Relaxed point defects in Y2ZnSe4 (Fd-3m)

Each is one defect in a periodic cell, named by the atoms that it adds and removes. Nearby atoms may have rearranged, and its site needn't be the most stable one. Unless it was free, the lattice is the bulk crystal's, which may come from another functional.

One Se vacancy (Se31Y16Zn8, charge +2), loosely relaxed in r2SCAN+rVV10:
55
Lattice="0 11.4123 0 -11.4123 0 0 0 0 11.4123" pbc="T T T"
Se -8.596 0.018 0.015
Se -11.395 2.818 0.016
Se -5.833 2.849 0.037
Se -8.565 5.582 0.037
Y -5.715 5.699 0.005
Se -2.875 5.706 0.028
Se -5.709 8.539 0.028
Zn -4.348 1.385 1.385
Zn -10.03 7.067 1.384
Se -11.398 0.016 2.817
Se -5.841 0.041 2.843
Y -0.33 2.784 2.781
Se -11.375 5.575 2.844
Se -5.666 5.748 2.84
Se -2.82 8.594 2.845
Y -8.631 11.084 2.783
Se -3.022 2.9 2.89
Y -2.821 5.777 2.865
Se -8.514 8.392 2.889
Y -5.637 8.594 2.866
Zn -1.411 10.004 4.326
Zn -6.618 4.795 4.795
Se -8.565 0.038 5.572
Se -11.377 2.85 5.572
Y -5.716 0.008 5.695
Se -2.878 0.028 5.704
Se -5.674 2.841 5.747
Y -11.405 5.699 5.696
Se -8.573 5.741 5.748
Se -2.827 5.712 5.709
Se -11.387 8.537 5.703
Se -5.702 8.587 5.71
Y -2.824 2.866 5.771
Y -8.548 8.591 5.77
Zn -10.028 1.387 7.064
Zn -4.255 7.159 7.156
Se -8.516 2.897 8.391
Se -5.708 0.031 8.538
Se -11.383 5.705 8.539
Se -0.007 11.406 8.542
Se -2.82 2.842 8.594
Y -5.638 2.869 8.593
Se -5.702 5.713 8.579
Y -8.546 5.775 8.594
Se -8.572 8.594 8.594
Se -2.837 8.577 8.569
Y -0.011 8.555 8.551
Y -2.858 11.403 8.552
Zn -1.41 4.324 9.999
Zn -7.089 10.004 9.999
Y -8.625 2.79 11.091
Se -2.863 0.001 11.402
Y -2.856 8.559 11.403
Se 0 8.552 11.402
Y -0.035 11.381 11.376

One Y vacancy (Se32Y15Zn8, charge -3), relaxed in r2SCAN+rVV10:
55
Lattice="0 11.4123 0 -11.4123 0 0 0 0 11.4123" pbc="T T T"
Se -2.825 0.044 0.031
Se -2.875 5.773 0.015
Se -5.637 8.532 0.016
Se -11.365 8.581 0.032
Y -2.721 8.689 0.084
Zn -4.337 1.345 1.337
Zn -10.061 7.069 1.337
Y -0.087 2.728 2.73
Y -8.682 11.324 2.728
Se -8.62 2.791 2.797
Se -5.702 5.708 2.848
Y -2.842 5.71 2.84
Y -5.699 8.568 2.839
Se -0.035 11.373 2.804
Se -2.932 2.872 2.86
Se -0.014 5.638 2.872
Se -8.538 8.479 2.861
Se -2.862 8.548 2.932
Se -5.773 11.396 2.872
Zn -7.179 4.23 4.219
Zn -1.334 10.075 4.326
Se -0.017 2.876 5.64
Se -8.533 11.392 5.638
Y -5.702 0.002 5.703
Se -5.711 2.849 5.706
Y -2.847 2.849 5.703
Y -11.408 5.707 5.703
Se -8.56 5.699 5.705
Se -2.844 5.713 5.702
Y -8.563 8.562 5.705
Se -5.699 8.565 5.702
Se -2.872 0.02 5.77
Se -11.392 8.537 5.771
Zn -10.071 1.337 7.082
Zn -4.225 7.184 7.184
Se -5.632 0.021 8.531
Se -8.545 2.866 8.477
Se -2.869 2.934 8.547
Se -11.39 5.778 8.533
Se -8.476 8.54 8.547
Se -11.37 0.04 8.604
Y -5.708 2.847 8.568
Y -8.564 5.703 8.566
Se -5.703 5.708 8.558
Se -2.787 8.621 8.611
Y -2.725 0.089 8.678
Y -11.32 8.685 8.678
Zn -1.341 4.341 10.061
Zn -7.066 10.064 10.058
Y -8.686 2.721 11.325
Se -0.041 2.833 11.375
Se -5.771 2.881 11.391
Se -8.527 5.637 11.389
Y -5.702 5.707 11.409
Se -8.574 11.365 11.373

One Zn vacancy (Se32Y16Zn7, charge -2), loosely relaxed in r2SCAN+rVV10:
55
Lattice="0 11.4123 0 -11.4123 0 0 0 0 11.4123" pbc="T T T"
Y -8.562 2.851 0.044
Se -2.853 5.722 -0.001
Y -2.852 8.562 0
Y -0.005 11.41 0
Y -5.709 5.705 0.053
Zn -4.309 1.453 1.457
Zn -9.961 7.104 1.458
Y -8.561 0.054 2.847
Se -8.602 2.811 2.808
Y -11.36 2.852 2.846
Se -5.667 5.749 2.815
Se -2.852 8.562 2.842
Se -0.005 11.406 2.839
Se -2.822 2.857 2.854
Y -2.906 5.706 2.856
Se -0.031 5.703 2.857
Y -5.707 8.509 2.855
Se -8.556 8.593 2.854
Se -5.71 11.382 2.855
Zn -1.428 9.987 4.278
Y -5.699 0.054 5.708
Y -2.896 2.851 5.71
Se -0.019 2.865 5.699
Y -11.359 5.716 5.709
Se -2.82 5.706 5.706
Se -8.601 5.754 5.748
Y -8.564 8.518 5.711
Se -5.708 8.593 5.705
Se -0.01 8.571 5.724
Se -8.55 11.395 5.699
Se -2.844 11.405 5.726
Se -5.658 2.813 5.75
Zn -9.96 1.455 7.107
Zn -4.31 7.104 7.108
Y -5.699 2.854 8.509
Y -8.56 5.714 8.507
Se -2.844 2.836 8.57
Se -8.551 2.863 8.577
Se -5.71 5.704 8.59
Se -0.006 5.723 8.569
Se -8.577 8.57 8.572
Se -2.846 8.567 8.564
Y -0.003 8.561 8.562
Se -5.69 11.408 8.568
Y -2.852 11.41 8.564
Se -0.004 11.409 8.564
Zn -1.428 4.284 9.989
Zn -7.131 9.987 9.989
Se -0.009 2.835 11.402
Se -5.707 2.856 11.382
Se -8.558 5.707 11.382
Se -5.694 8.561 11.411
Se -0.003 8.567 11.406
Se -8.58 11.404 11.404
Se -2.847 11.41 11.406

One interstitial Se atom (Se33Y16Zn8, charge -2), relaxed in r2SCAN+rVV10:
57
Lattice="0 11.4123 0 -11.4123 0 0 0 0 11.4123" pbc="T T T"
Y -5.714 5.693 -0.001
Se -5.708 8.548 0.008
Se -8.571 11.411 0.008
Y -0.014 11.404 -0.001
Zn -4.385 1.321 1.322
Zn -9.877 7.241 1.313
Se -3.042 2.664 2.664
Se -11.221 5.898 2.656
Y -11.352 2.8 2.79
Se -8.515 2.82 2.828
Se -5.752 5.726 2.831
Y -2.907 5.766 2.79
Se -2.887 8.604 2.827
Se -11.392 11.367 2.831
Se -8.518 8.601 2.87
Y -5.716 8.558 2.864
Y -8.561 11.403 2.864
Se -5.759 11.359 2.854
Zn -7.138 4.275 4.277
Se -1.421 4.285 4.273
Zn -1.432 9.982 4.277
Y -5.707 -0.001 5.686
Se -5.753 2.827 5.728
Se -8.513 5.728 5.734
Se -11.391 8.606 5.734
Y -8.556 8.562 5.703
Se -5.754 8.61 5.698
Se -8.509 11.365 5.698
Se -2.879 11.366 5.728
Y -2.909 2.798 5.756
Y -11.352 5.767 5.758
Se -11.227 2.664 5.895
Se -3.043 5.892 5.895
Zn -9.884 1.321 7.237
Zn -4.386 7.234 7.237
Se -5.691 0.016 8.542
Y -2.834 -0.001 8.557
Se -2.881 2.826 8.601
Se -8.509 2.859 8.603
Y -5.707 2.872 8.557
Se -11.392 5.726 8.603
Y -8.561 5.692 8.565
Se -5.76 5.702 8.609
Se -8.572 8.547 8.558
Se -2.847 8.61 8.603
Y -0.014 8.558 8.566
Se -0.004 11.359 8.609
Zn -1.433 4.274 9.984
Zn -7.122 9.998 9.97
Se -11.391 2.822 11.362
Y -8.557 2.854 11.406
Se -5.754 2.86 11.36
Se -8.516 5.685 11.367
Se -2.885 5.728 11.362
Y -2.853 8.562 11.406
Se -0.022 8.603 11.368
Se -2.847 11.365 11.36

One interstitial Y atom (Se32Y17Zn8, charge +3), loosely relaxed in r2SCAN+rVV10:
57
Lattice="0 11.4123 0 -11.4123 0 0 0 0 11.4123" pbc="T T T"
Se -8.472 0.054 0.022
Se -11.405 2.857 0.02
Se -2.83 5.726 0.022
Se -5.632 8.639 0.026
Se -11.392 8.652 0.034
Zn -5.097 0.886 0.567
Zn -9.938 7.162 1.406
Se -5.707 0.031 2.789
Se -0.043 0.026 2.836
Y -2.876 0.221 2.773
Se -8.501 2.842 2.817
Se -5.63 5.719 2.821
Se -2.812 8.696 2.845
Y -8.592 0.022 2.872
Y -11.311 3 2.852
Se -2.773 2.966 2.861
Se -11.381 5.797 2.88
Y -2.793 5.771 2.856
Y -5.748 8.498 2.858
Se -8.543 8.617 2.868
Zn -7.094 4.304 4.261
Zn -1.185 9.767 4.457
Se -2.813 0.018 5.611
Se -11.379 2.856 5.674
Se -5.628 2.851 5.651
Y -2.792 2.993 5.74
Y -11.323 5.676 5.741
Se -8.494 5.72 5.71
Se -2.768 5.793 5.681
Y -8.444 8.547 5.725
Se -5.621 8.647 5.671
Se -8.543 11.411 5.683
Y -5.763 0.047 5.783
Se -11.253 8.487 5.82
Zn -9.945 1.491 7.131
Zn -4.24 7.165 7.125
Y -2.781 0.021 8.475
Se -8.513 2.881 8.539
Y -5.685 2.943 8.472
Se -2.776 8.618 8.517
Se -11.386 11.406 8.518
Se -5.629 0.059 8.585
Se -2.831 2.84 8.555
Se -11.354 5.722 8.573
Y -8.512 5.719 8.55
Se -5.668 5.761 8.551
Y -11.336 8.545 8.625
Se -8.51 8.562 8.556
Zn -7.11 9.97 9.943
Zn -1.392 4.302 9.969
Y -11.276 0.053 11.302
Se -5.727 3.002 11.312
Y -2.797 8.507 11.319
Se -2.859 0.041 11.359
Y -8.573 2.938 11.372
Se -8.507 5.763 11.395
Y -5.68 5.811 11.379

Se in place of one Y atom (Se33Y15Zn8, charge +1), relaxed in r2SCAN+rVV10:
56
Lattice="0 11.4123 0 -11.4123 0 0 0 0 11.4123" pbc="T T T"
Se -0.02 2.706 0.006
Y -8.557 2.854 0.01
Se -8.567 5.696 -0.001
Se -8.703 11.389 0.005
Zn -4.229 1.461 1.443
Zn -9.951 7.181 1.446
Se -0.001 11.409 2.703
Se -5.707 0.001 2.834
Se -11.407 5.701 2.831
Se -5.686 5.721 2.835
Y -2.845 5.706 2.847
Se -2.867 8.539 2.812
Y -5.7 8.562 2.845
Y -8.545 0.015 2.87
Y -11.394 2.864 2.87
Se -8.556 2.853 2.851
Se -2.817 2.876 2.869
Se -8.531 8.591 2.868
Zn -1.45 9.965 4.215
Zn -7.113 4.298 4.284
Se -8.568 0.002 5.701
Y -5.706 0.001 5.703
Se -11.409 2.841 5.702
Se -5.696 2.838 5.718
Y -2.852 2.857 5.703
Se -8.573 5.715 5.719
Se -2.834 5.699 5.687
Y -0.001 5.704 5.697
Y -8.554 8.561 5.703
Se -5.709 8.576 5.687
Se 0 8.571 5.705
Se -2.839 11.411 5.704
Zn -4.291 7.116 7.118
Zn -9.959 1.453 7.184
Se -2.874 2.817 8.538
Se -8.59 8.535 8.538
Y -0.013 8.554 8.54
Y -2.859 11.394 8.541
Y -5.705 2.85 8.561
Se -8.539 2.872 8.593
Se -11.41 5.714 8.569
Y -8.556 5.704 8.564
Se -5.716 5.691 8.568
Se -2.847 8.559 8.553
Se -5.697 11.41 8.573
Se -11.405 0.006 8.698
Zn -1.452 4.23 9.956
Zn -7.176 9.952 9.963
Se -11.408 0 11.405
Se -2.704 0.025 11.406
Se -5.715 2.844 11.409
Y -5.704 5.706 11.407
Se -2.838 5.712 11.408
Se -5.693 8.57 11.408
Y -2.848 8.559 11.394
Se -11.385 8.705 11.403

Se in place of one Y atom (Se33Y15Zn8, charge -3), loosely relaxed in r2SCAN+rVV10:
56
Lattice="0 11.4123 0 -11.4123 0 0 0 0 11.4123" pbc="T T T"
Se -2.817 0.071 0.038
Se -0.134 3.113 0.009
Y -5.727 5.706 0.001
Se -2.919 5.836 0.027
Se -5.588 8.512 0.009
Se -11.353 8.563 0.008
Se -10.151 0.597 0.075
Y -2.701 8.719 0.113
Se -7.857 11.269 0.068
Zn -10.111 7.025 1.343
Zn -4.342 1.334 1.385
Y -0.093 2.672 2.714
Y -8.824 11.331 2.68
Se -8.617 2.799 2.846
Y -2.875 5.699 2.843
Se -8.584 8.478 2.827
Y -5.744 8.582 2.835
Se -2.952 2.87 2.866
Se -0.049 5.615 2.879
Se -5.738 5.719 2.852
Se -2.913 8.532 2.949
Se -5.805 11.403 2.899
Se -0.179 11.328 3.041
Zn -7.199 4.236 4.233
Zn -1.469 10.001 4.474
Se -0.056 2.866 5.625
Y -8.608 8.551 5.647
Se -8.59 11.375 5.592
Y -5.774 0.008 5.684
Y -2.878 2.84 5.69
Se -5.738 2.854 5.721
Se -8.594 5.695 5.711
Se -2.879 5.706 5.704
Y -0.026 5.67 5.689
Se -5.746 8.561 5.699
Se -2.968 0.025 5.802
Se -0.014 8.475 5.776
Zn -10.088 1.34 7.019
Zn -4.267 7.171 7.17
Se -0.027 11.388 8.439
Se -5.655 0.007 8.501
Se -8.575 2.809 8.501
Se -2.906 2.92 8.534
Se -0.017 5.754 8.513
Se -8.546 8.489 8.498
Y -5.736 2.842 8.568
Y -8.609 5.64 8.555
Se -5.749 5.702 8.558
Y -11.4 8.634 8.648
Se -2.843 8.608 8.623
Y -2.769 0.074 8.679
Zn -6.948 9.773 9.796
Zn -1.5 4.421 10.003
Y -8.623 2.769 11.371
Se -5.711 2.911 11.397
Se -8.542 5.664 11.379

Se in place of one Y atom (Se33Y15Zn8, charge -2, atomic moments summing to 0.7 μB), loosely relaxed in r2SCAN+rVV10:
56
Lattice="0 11.4123 0 -11.4123 0 0 0 0 11.4123" pbc="T T T"
Se -2.77 0.066 0.04
Se -2.912 5.809 0.016
Se -5.612 8.521 0.003
Se -11.361 8.565 0.001
Y -2.715 8.7 0.073
Se -10.38 0.541 0.273
Zn -10.088 7.054 1.342
Zn -4.32 1.333 1.351
Y -0.066 2.728 2.744
Se -5.727 5.714 2.839
Y -2.874 5.688 2.836
Se -8.584 8.526 2.817
Y -5.746 8.567 2.83
Y -8.722 11.389 2.762
Se -8.61 2.828 2.853
Se -2.92 2.857 2.851
Se -0.041 5.633 2.865
Se -2.908 8.529 2.911
Se -5.783 11.401 2.873
Se -0.093 11.37 3.108
Zn -7.173 4.25 4.242
Zn -1.511 9.942 4.417
Se -0.045 2.87 5.639
Y -8.594 8.541 5.648
Se -8.554 11.38 5.639
Se -5.734 2.841 5.714
Y -2.88 2.844 5.684
Se -8.591 5.69 5.702
Se -2.872 5.703 5.692
Y -0.022 5.687 5.685
Se -5.733 8.56 5.686
Y -5.732 11.41 5.686
Se -2.92 0.019 5.786
Se -0.008 8.502 5.757
Zn -10.085 1.34 7.048
Zn -4.267 7.163 7.162
Se -5.647 0.001 8.515
Se -8.592 2.807 8.541
Se -2.917 2.902 8.525
Y -8.604 5.644 8.546
Se -0.013 5.751 8.508
Se -8.549 8.484 8.492
Se -11.402 11.406 8.516
Y -5.749 2.831 8.561
Se -5.745 5.689 8.552
Y -11.395 8.634 8.639
Se -2.84 8.606 8.6
Y -2.754 0.066 8.672
Zn -6.955 9.769 9.788
Zn -1.534 4.416 9.937
Y -8.664 2.773 11.406
Se -5.756 2.882 11.396
Se -0.119 3.11 11.392
Se -8.547 5.65 11.382
Y -5.726 5.694 11.403
Se -8.078 11.288 11.398

Y in place of one Se atom (Se31Y17Zn8, charge +5), loosely relaxed in r2SCAN+rVV10:
56
Lattice="0 11.4123 0 -11.4123 0 0 0 0 11.4123" pbc="T T T"
Se -2.908 0.007 0.02
Se -2.798 5.71 0.003
Se -5.784 8.485 0.042
Se -8.644 11.307 0.032
Se -11.409 2.803 0.068
Se -5.898 2.869 0.072
Se -8.539 5.476 0.173
Zn -10.408 6.842 0.941
Zn -4.443 1.361 1.359
Y -0.483 2.614 2.802
Se -5.61 5.833 2.768
Y -2.654 5.884 2.754
Se -2.798 8.615 2.797
Y -8.684 11.081 2.816
Se -0.045 11.321 2.808
Se -5.911 0.096 2.875
Se -11.244 5.459 2.855
Se -8.548 8.342 2.865
Y -5.578 8.729 2.854
Se -3.184 2.968 2.952
Y -8.369 5.635 3.092
Zn -1.419 9.952 4.387
Zn -4.811 4.39 4.47
Se -11.367 2.789 5.544
Se -2.963 5.624 5.637
Se -8.62 11.39 5.598
Se -0.014 8.416 5.653
Se -5.747 8.537 5.664
Se -2.918 11.335 5.719
Y -5.76 11.368 5.733
Se -5.743 2.758 5.817
Y -0.038 5.609 5.815
Se -8.588 5.661 5.799
Y -8.578 8.568 5.843
Y -2.76 2.671 5.914
Zn -10.056 1.313 7.095
Zn -4.366 7.17 7.144
Se -8.555 2.86 8.366
Se -5.748 5.658 8.526
Se -2.893 8.517 8.531
Y -0.073 8.543 8.484
Se -0.078 11.372 8.539
Y -5.673 2.809 8.619
Se -11.404 5.672 8.599
Y -8.573 5.701 8.6
Se -8.629 8.5 8.637
Y -2.929 11.334 8.585
Se -5.764 11.402 8.559
Se -2.859 2.786 8.667
Zn -1.405 4.231 9.991
Zn -7.128 9.942 9.969
Y -8.657 2.614 11.035
Y -5.585 5.681 11.289
Y -2.961 8.587 11.339
Se -0.116 8.576 11.326
Y -0.079 11.377 11.354

Zn in place of one Se atom (Se31Y16Zn9, charge +2), loosely relaxed in r2SCAN+rVV10:
56
Lattice="0 11.4123 0 -11.4123 0 0 0 0 11.4123" pbc="T T T"
Se -5.797 2.854 0.037
Se -8.558 5.616 0.036
Y -5.709 5.703 0.006
Se -2.868 5.704 0.037
Se -5.709 8.544 0.036
Zn -4.328 1.383 1.391
Zn -10.028 7.085 1.392
Se -11.398 0.014 2.839
Y -0.252 2.803 2.754
Se -5.681 5.732 2.846
Se -2.842 8.57 2.85
Y -8.607 11.171 2.761
Se -5.806 0.033 2.855
Se -2.963 2.879 2.879
Se -11.379 5.604 2.854
Y -2.835 5.743 2.876
Se -8.536 8.457 2.878
Y -5.671 8.578 2.875
Zn -8.792 2.658 4.263
Zn -1.425 9.988 4.312
Zn -6.957 4.451 4.43
Se -8.551 0.118 5.597
Se -11.294 2.859 5.595
Y -5.665 0 5.7
Se -2.837 0.04 5.715
Se -5.656 2.851 5.742
Y -2.811 2.874 5.743
Se -2.824 5.707 5.716
Y 0.001 5.748 5.7
Se -8.56 5.755 5.74
Se -11.373 8.575 5.714
Y -8.54 8.603 5.743
Se -5.706 8.587 5.716
Zn -10.028 1.38 7.194
Zn -4.271 7.142 7.161
Se -5.719 0.028 8.542
Se -8.523 2.89 8.479
Se -11.384 5.692 8.542
Se -2.819 2.837 8.564
Y -5.647 2.868 8.595
Se -5.708 5.704 8.582
Y -8.543 5.766 8.593
Y -0.014 8.535 8.564
Se -8.575 8.594 8.566
Se -2.838 8.574 8.571
Y -2.876 11.397 8.566
Se -0.025 11.386 8.568
Zn -1.429 4.319 9.997
Zn -7.093 9.985 9.998
Y -8.598 2.815 11.219
Se -8.588 0.024 11.407
Se -11.389 2.823 11.404
Y -2.861 8.552 11.406
Se -0.006 8.56 11.408
Se -2.85 11.407 11.409
Y -0.022 11.389 11.403

Zn in place of one Se atom (Se31Y16Zn9, charge +4), loosely relaxed in r2SCAN+rVV10:
56
Lattice="0 11.4123 0 -11.4123 0 0 0 0 11.4123" pbc="T T T"
Se -5.81 2.854 0.037
Se -8.56 5.61 0.032
Zn -4.329 1.343 1.377
Zn -10.074 7.085 1.372
Y -0.38 2.764 2.713
Se -5.651 5.77 2.686
Y -8.649 11.036 2.719
Se -11.409 0.004 2.795
Se -5.866 0.037 2.816
Se -11.381 5.548 2.814
Y -2.819 5.764 2.773
Y -5.655 8.601 2.775
Se -2.841 8.577 2.813
Se -3.074 2.884 2.902
Se -8.534 8.344 2.894
Zn -1.435 9.979 4.252
Zn -6.188 5.2 4.863
Se -8.562 0.06 5.537
Se -11.353 2.85 5.531
Se -5.756 2.882 5.644
Se -8.522 5.654 5.637
Se -2.919 5.679 5.648
Y -0.089 5.723 5.634
Se -5.733 8.495 5.649
Y -5.688 11.317 5.635
Se -2.884 0.013 5.671
Se -11.399 8.527 5.669
Y -8.58 8.63 5.749
Y -2.782 2.832 5.76
Zn -7.962 3.447 6.34
Zn -10.25 1.161 6.94
Zn -4.271 7.142 7.165
Se -5.757 0.007 8.453
Se -8.657 2.754 8.454
Se -5.783 5.628 8.462
Se -11.405 5.654 8.452
Se -2.873 8.54 8.547
Y -0.062 8.499 8.529
Se -0.079 11.331 8.536
Y -2.911 11.352 8.531
Se -2.828 2.802 8.559
Se -8.609 8.586 8.553
Y -5.595 2.793 8.659
Y -8.617 5.816 8.651
Zn -1.417 4.308 9.961
Zn -7.107 9.997 9.961
Y -8.604 2.816 11.205
Y -5.691 5.722 11.299
Se -8.601 0.021 11.375
Se -11.394 2.813 11.375
Se -2.871 5.699 11.363
Se -5.715 8.544 11.364
Y -2.86 8.552 11.38
Se -0.015 8.55 11.367
Se -2.868 11.399 11.369
Y -0.041 11.375 11.354

Y in place of one Zn atom (Se64Y33Zn15, charge +1), relaxed in r2SCAN+rVV10:
112
Lattice="-11.4123 0 11.4123 0 11.4123 11.4123 -11.4123 11.4123 0" pbc="T T T"
Y -0.087 2.834 2.828
Se -5.695 5.719 2.839
Y -8.578 11.325 2.83
Se -11.416 11.41 2.836
Se -2.886 2.872 2.869
Se -8.539 8.525 2.869
Zn -7.132 4.279 4.278
Zn -12.838 9.986 4.281
Se -5.693 2.843 5.714
Y -11.407 5.717 5.713
Se -8.569 5.72 5.714
Se -2.89 5.689 5.685
Y -0.092 5.731 5.726
Se -5.724 8.525 5.684
Se -11.405 8.555 5.717
Y -8.568 8.558 5.713
Y -5.685 11.325 5.724
Y -17.107 11.417 5.713
Se -14.271 11.42 5.716
Se -8.538 11.412 5.683
Y -14.267 14.257 5.713
Se -11.411 14.29 5.681
Zn -4.275 7.142 7.136
Zn -9.989 12.839 7.133
Se -8.539 2.873 8.521
Se -5.724 5.689 8.521
Se -8.571 8.555 8.55
Se -17.105 11.42 8.549
Se -14.271 14.255 8.549
Se -11.405 5.721 8.55
Y -8.568 5.717 8.552
Se -14.256 8.568 8.565
Y -11.415 8.564 8.56
Se -2.845 8.568 8.567
Y -0.006 8.567 8.564
Y -14.261 11.411 8.56
Se -11.419 11.405 8.564
Se -5.691 11.409 8.561
Y -2.847 11.407 8.564
Y -5.683 14.246 8.643
Y -17.108 14.257 8.552
Se -8.536 14.289 8.556
Se -11.418 17.135 8.562
Y -8.58 17.143 8.649
Zn -12.838 4.284 9.983
Zn -18.54 9.986 9.984
Zn -7.136 9.986 9.983
Zn -12.838 15.689 9.984
Y -8.581 2.832 11.32
Y -5.686 5.728 11.32
Se -11.417 2.841 11.404
Y -17.108 5.717 11.414
Se -14.271 5.721 11.416
Se -8.538 5.685 11.409
Se -17.105 8.554 11.416
Y -14.262 8.564 11.407
Se -11.42 8.568 11.401
Se -5.693 8.566 11.405
Y -2.848 8.566 11.405
Se -19.986 11.409 11.405
Se -14.257 11.406 11.402
Y -11.415 11.411 11.406
Se -8.571 11.421 11.416
Se -2.845 11.404 11.403
Y -0.006 11.408 11.404
Se -17.141 14.287 11.409
Se -11.404 14.255 11.416
Y -8.568 14.257 11.413
Se -5.724 14.284 11.443
Se -14.261 17.134 11.406
Se -8.54 17.101 11.447
Se -11.422 19.98 11.402
Zn -9.989 7.139 12.833
Zn -15.689 12.839 12.833
Zn -4.274 12.837 12.83
Zn -9.991 18.554 12.832
Se -20.086 14.148 14.145
Se -16.998 17.235 14.143
Se -14.271 8.554 14.25
Y -5.685 8.648 14.241
Se -11.405 11.42 14.25
Y -14.175 17.14 14.243
Se -14.261 19.978 14.25
Y -14.269 5.717 14.253
Se -11.412 5.686 14.285
Y -17.108 8.556 14.253
Se -8.537 8.559 14.287
Se -17.138 11.411 14.283
Y -8.568 11.418 14.252
Se -5.723 11.447 14.28
Se -14.263 14.287 14.285
Y -11.407 14.257 14.253
Se -8.569 14.256 14.251
Se -11.376 17.101 14.281
Zn -12.839 9.987 15.685
Y -18.549 15.702 15.692
Se -11.418 8.568 17.131
Y -8.583 8.654 17.14
Se -14.26 11.409 17.132
Se -8.54 11.451 17.097
Y -14.175 14.245 17.138
Se -11.376 14.285 17.096
Se -14.264 17.098 17.096
Se -17.142 19.971 17.094
Se -17.001 14.149 17.23
Se -20.094 17.241 17.239
Zn -9.992 12.837 18.548
Zn -15.688 18.552 18.546
Se -11.42 11.405 19.978
Se -14.259 14.252 19.974
Se -17.14 17.098 19.969
Se -19.986 19.98 19.975
